Relaxed surfaces of Pd3S2 (R32)

Miller indices refer to the conventional cell with roughly a = 6.2 Å, c = 7.9 Å. A slab's termination, or an adsorbate's site, needn't be the most stable one. Unless it was free, the lattice is the bulk crystal's, which may come from another functional.

A (0001) slab (24 Pd and 16 S atoms), relaxed in r2SCAN with the first 21 atoms held:
40
Lattice="6.1696 0 0 0 10.686 0 0 0 24.6996" pbc="T T F"
S 0.214 10.487 5.614
Pd 2.293 0.387 6.473
Pd 2.174 3.327 6.549
Pd 6.109 1.786 6.822
Pd 4.562 9.514 6.837
S 3.849 1.92 7.041
Pd 0.972 5.708 6.982
Pd 1.044 8.713 7.031
S 5.412 7.174 7.157
S 0.322 3.786 8.081
S 2.921 8.95 8.39
Pd 2.289 0.403 9.217
Pd 4.676 1.781 9.217
Pd 2.289 3.159 9.217
Pd 5.374 5.746 9.217
Pd 1.591 7.124 9.217
Pd 5.374 8.502 9.217
S 0 0 9.94
S 3.085 5.343 9.94
S 3.085 1.781 11.1
S 0 7.124 11.1
Pd 1.612 0.001 11.845
Pd 5.38 1.343 11.785
Pd 2.302 3.981 11.8
Pd 4.658 5.368 11.806
Pd 2.263 6.727 11.842
Pd 5.412 9.279 11.823
S 3.123 8.896 12.514
S 6.139 3.548 12.572
S 3.024 5.32 13.747
S 0.06 10.65 13.742
Pd 5.22 2.209 14.327
Pd 1.565 3.414 14.345
Pd 5.436 4.987 14.351
Pd 4.735 8.765 14.424
Pd 2.226 7.544 14.473
Pd 2.401 10.351 14.467
S 3.072 1.835 15.043
S 0.025 7.031 15.023
S 3.147 8.901 16.083

A (0001) slab (24 Pd and 16 S atoms), relaxed in r2SCAN with the first 21 atoms held:
40
Lattice="6.1696 0 0 0 10.686 0 0 0 24.6996" pbc="T T F"
S 3.132 8.912 6.117
S 3.073 1.852 7.156
S 0.02 7.039 7.173
Pd 2.223 7.551 7.731
Pd 2.397 10.367 7.739
Pd 1.56 3.432 7.833
Pd 5.441 4.992 7.84
Pd 4.731 8.782 7.765
Pd 5.228 2.235 7.851
S 3.031 5.329 8.445
S 0.05 10.664 8.457
S 0 3.562 9.655
S 3.085 8.905 9.655
Pd 1.591 0 10.377
Pd 5.374 1.378 10.377
Pd 2.289 3.965 10.377
Pd 4.676 5.343 10.377
Pd 2.289 6.721 10.377
Pd 5.374 9.308 10.377
S 3.085 1.781 11.1
S 0 7.124 11.1
S 3.14 5.281 12.243
S 6.097 10.667 12.218
Pd 2.268 3.069 12.914
Pd 1.747 7.122 12.942
Pd 5.348 8.499 12.94
Pd 2.14 0.293 13.041
Pd 4.564 1.588 13.01
Pd 5.329 5.742 13.027
S 2.968 8.911 13.791
S 0.376 3.814 14.116
S 5.433 7.186 15.05
Pd 1.056 8.752 15.08
S 3.897 1.904 15.206
Pd 1.021 5.757 15.174
Pd 6.163 1.783 15.296
Pd 4.572 9.513 15.344
Pd 2.233 3.358 15.58
Pd 2.335 0.397 15.793
S 0.228 10.495 16.547

A (0001) slab (24 Pd and 16 S atoms), relaxed in r2SCAN with the first 21 atoms held:
40
Lattice="6.1696 0 0 0 10.686 0 0 0 24.6996" pbc="T T F"
S 3.132 8.912 6.117
S 3.073 1.852 7.156
S 0.02 7.039 7.173
Pd 2.223 7.551 7.731
Pd 2.397 10.367 7.739
Pd 1.56 3.432 7.833
Pd 5.441 4.992 7.84
Pd 4.731 8.782 7.765
Pd 5.228 2.235 7.851
S 3.031 5.329 8.445
S 0.05 10.664 8.457
S 0 3.562 9.655
S 3.085 8.905 9.655
Pd 1.591 0 10.377
Pd 5.374 1.378 10.377
Pd 2.289 3.965 10.377
Pd 4.676 5.343 10.377
Pd 2.289 6.721 10.377
Pd 5.374 9.308 10.377
S 3.085 1.781 11.1
S 0 7.124 11.1
S 3.14 5.568 12.231
Pd 1.185 2.246 12.347
S 5.883 10.665 12.255
Pd 1.766 7.522 12.81
Pd 4.286 1.576 13.058
Pd 5.274 8.336 13.08
Pd 1.879 10.356 13.082
Pd 5.233 5.393 13.235
Pd 2.952 3.899 13.789
S 0.569 3.754 14.12
S 3.117 8.763 14.229
Pd 1.191 5.826 14.912
S 5.507 7.068 15.089
Pd 4.636 10.219 15.1
Pd 6.001 1.88 15.252
Pd 0.98 8.735 15.286
S 3.702 2.388 15.405
Pd 2.233 0.629 15.59
S 0.277 10.608 16.523
